Relaxed structures from a DFT study of N on Ge's site next to Sn on Ge's site in Ge (Fd-3m); at the measured lattice

They can include metastable forms, forms that only their symmetry keeps from distorting, and reference structures, such as a clean host or a free molecule. Many lattices were held, and may come from another functional. Learned potentials proposed many of the starting structures, and made any amorphous part.

A supercell with the defect (214 Ge, 1 N and 1 Sn atoms, charge -1), relaxed in r2SCAN:
216
Lattice="-16.9712 0.0001 0 -0.0001 16.9732 0 0 0 -16.9735" pbc="T T T"
Sn -2.414 8.901 -16.541
Ge -16.275 0.722 -16.267
Ge -10.596 0.718 -16.27
Ge -4.954 0.725 -16.266
Ge -13.429 3.525 -16.273
Ge -7.74 3.575 -16.261
Ge -16.256 6.334 -16.273
Ge -10.59 6.362 -16.265
Ge -4.724 6.591 -16.288
Ge -13.441 9.189 -16.279
Ge -16.281 12.007 -16.294
Ge -10.592 12.012 -16.267
Ge -4.982 12.031 -16.273
Ge -13.438 14.85 -16.283
Ge -2.127 14.847 -16.28
Ge -7.79 14.858 -16.273
Ge -2.166 3.578 -16.232
Ge -7.737 9.149 -16.232
Ge -12.028 2.107 -14.855
Ge -0.723 2.143 -14.863
Ge -14.842 4.93 -14.861
Ge -0.754 7.662 -14.871
Ge -12.019 7.776 -14.868
Ge -14.869 10.599 -14.871
Ge -9.172 10.593 -14.863
Ge -3.654 10.562 -14.871
Ge -12.025 13.429 -14.867
Ge -6.386 13.445 -14.861
Ge -0.717 13.419 -14.871
Ge -14.859 16.262 -14.867
Ge -9.208 16.26 -14.855
Ge -3.539 16.269 -14.868
Ge -6.376 2.12 -14.838
Ge -9.195 4.939 -14.838
Ge -3.629 4.952 -14.822
Ge -6.363 7.686 -14.823
Ge -13.444 6.363 -13.454
Ge -16.327 9.176 -13.493
Ge -13.447 12.009 -13.453
Ge -2.14 11.96 -13.493
Ge -16.278 14.841 -13.452
Ge -4.952 14.844 -13.454
Ge -13.448 0.695 -13.439
Ge -7.788 0.692 -13.437
Ge -2.132 0.713 -13.447
Ge -16.272 3.533 -13.436
Ge -10.622 3.527 -13.437
Ge -4.965 3.506 -13.401
Ge -7.809 6.35 -13.401
Ge -2.151 6.291 -13.408
Ge -10.601 9.183 -13.447
Ge -5.024 9.164 -13.408
Ge -7.782 12.014 -13.435
Ge -10.619 14.84 -13.439
Ge -14.879 7.778 -12.06
Ge -3.538 13.408 -12.06
Ge -14.86 2.116 -12.026
Ge -9.201 2.113 -12.019
Ge -3.541 2.105 -12.005
Ge -12.038 4.95 -12.027
Ge -6.38 4.934 -12.006
Ge -0.706 4.934 -11.998
Ge -9.21 7.774 -12.004
Ge -3.544 7.771 -12.033
Ge -12.02 10.601 -12.041
Ge -6.381 10.61 -11.998
Ge -0.72 10.596 -12.04
Ge -14.852 13.435 -12.041
Ge -9.199 13.427 -12.026
Ge -6.366 16.249 -12.027
Ge -12.027 16.261 -12.025
Ge -0.715 16.267 -12.041
Ge -16.277 0.7 -10.612
Ge -10.615 0.699 -10.599
Ge -4.954 0.686 -10.603
Ge -13.447 3.531 -10.605
Ge -7.79 3.525 -10.592
Ge -2.121 3.519 -10.595
Ge -16.258 6.359 -10.607
Ge -10.628 6.361 -10.603
Ge -4.958 6.357 -10.608
Ge -13.446 9.187 -10.632
Ge -7.796 9.194 -10.594
Ge -2.132 9.184 -10.618
Ge -16.269 12.018 -10.629
Ge -10.614 12.01 -10.611
Ge -4.956 12.029 -10.607
Ge -13.443 14.844 -10.614
Ge -7.784 14.84 -10.605
Ge -2.129 14.84 -10.632
Ge -12.022 2.127 -9.188
Ge -6.367 2.104 -9.189
Ge -0.705 2.116 -9.18
Ge -9.21 4.948 -9.189
Ge -3.536 4.948 -9.195
Ge -14.842 4.957 -9.182
Ge -12.027 7.785 -9.192
Ge -6.367 7.779 -9.195
Ge -0.701 7.784 -9.206
Ge -14.843 10.611 -9.215
Ge -9.198 10.611 -9.18
Ge -3.531 10.614 -9.206
Ge -12.016 13.439 -9.202
Ge -6.358 13.445 -9.182
Ge -0.705 13.444 -9.215
Ge -14.848 16.271 -9.203
Ge -9.188 16.265 -9.188
Ge -3.53 16.26 -9.192
Ge -13.438 0.711 -7.775
Ge -7.78 0.703 -7.76
Ge -2.127 0.717 -7.764
Ge -16.267 3.542 -7.77
Ge -10.611 3.534 -7.76
Ge -4.952 3.526 -7.784
Ge -13.424 6.369 -7.769
Ge -7.789 6.362 -7.784
Ge -2.12 6.371 -7.788
Ge -16.251 9.199 -7.797
Ge -10.597 9.188 -7.763
Ge -4.943 9.195 -7.788
Ge -13.428 12.022 -7.788
Ge -7.773 12.019 -7.77
Ge -2.117 12.035 -7.797
Ge -10.603 14.848 -7.775
Ge -16.265 14.86 -7.788
Ge -4.946 14.863 -7.769
Ge -14.843 2.136 -6.359
Ge -6.369 4.945 -6.385
Ge -0.707 4.967 -6.363
Ge -14.835 7.792 -6.374
Ge -3.525 7.79 -6.371
Ge -12.005 10.614 -6.367
Ge -6.348 10.608 -6.363
Ge -0.682 10.633 -6.401
Ge -14.84 13.447 -6.375
Ge -9.178 13.443 -6.359
Ge -3.523 13.452 -6.374
Ge -12.01 16.277 -6.365
Ge -0.701 16.282 -6.367
Ge -9.188 2.126 -6.346
Ge -3.533 2.15 -6.34
Ge -12.013 4.958 -6.343
Ge -9.164 7.782 -6.339
Ge -6.356 16.274 -6.343
Ge -16.245 6.373 -4.968
Ge -4.958 6.357 -4.981
Ge -13.415 9.198 -4.956
Ge -2.09 9.225 -4.991
Ge -16.251 12.036 -4.958
Ge -4.943 12.042 -4.968
Ge -13.426 14.861 -4.952
Ge -2.118 14.872 -4.956
Ge -16.264 0.726 -4.945
Ge -10.605 0.71 -4.933
Ge -4.95 0.73 -4.928
Ge -13.437 3.542 -4.931
Ge -7.77 3.544 -4.938
Ge -2.127 3.588 -4.91
Ge -10.584 6.365 -4.928
Ge -7.727 9.188 -4.909
Ge -10.588 12.023 -4.945
Ge -7.773 14.85 -4.931
Ge -0.666 7.82 -3.591
Ge -14.821 10.621 -3.553
Ge -3.495 10.65 -3.591
Ge -0.694 13.466 -3.553
Ge -12.013 2.133 -3.522
Ge -0.713 2.144 -3.531
Ge -6.35 2.158 -3.506
Ge -14.859 4.963 -3.527
Ge -9.157 4.965 -3.506
Ge -3.561 5.022 -3.491
Ge -12.009 7.783 -3.528
Ge -6.292 7.754 -3.492
Ge -9.171 10.603 -3.531
Ge -12.004 13.445 -3.539
Ge -6.352 13.428 -3.527
Ge -14.842 16.283 -3.539
Ge -9.182 16.274 -3.522
Ge -3.532 16.279 -3.528
Ge -16.249 9.226 -2.151
Ge -2.09 12.038 -2.151
Ge -13.449 0.731 -2.114
Ge -7.77 0.722 -2.113
Ge -2.127 0.725 -2.114
Ge -10.592 3.544 -2.113
Ge -16.351 3.621 -2.106
Ge -4.965 3.592 -2.07
Ge -7.722 6.35 -2.07
Ge -13.438 6.374 -2.114
Ge -2.245 6.651 -2.146
Ge -4.664 9.071 -2.146
Ge -10.589 9.188 -2.114
Ge -7.693 11.936 -2.106
Ge -13.418 12.029 -2.127
Ge -10.583 14.838 -2.114
Ge -4.942 14.849 -2.114
Ge -16.257 14.869 -2.127
N -3.066 8.249 -1.496
Ge -9.167 2.147 -0.693
Ge -3.535 2.148 -0.702
Ge -14.893 2.168 -0.717
Ge -12.014 4.958 -0.705
Ge -0.849 5.08 -0.704
Ge -14.868 7.788 -0.718
Ge -9.166 7.78 -0.702
Ge -6.235 10.467 -0.704
Ge -12.01 10.606 -0.711
Ge -0.723 10.593 -0.738
Ge -14.853 13.434 -0.722
Ge -9.147 13.394 -0.717
Ge -3.527 13.42 -0.718
Ge -12.012 16.276 -0.71
Ge -6.357 16.273 -0.705
Ge -0.709 16.277 -0.712
Ge -6.254 5.06 -0.58
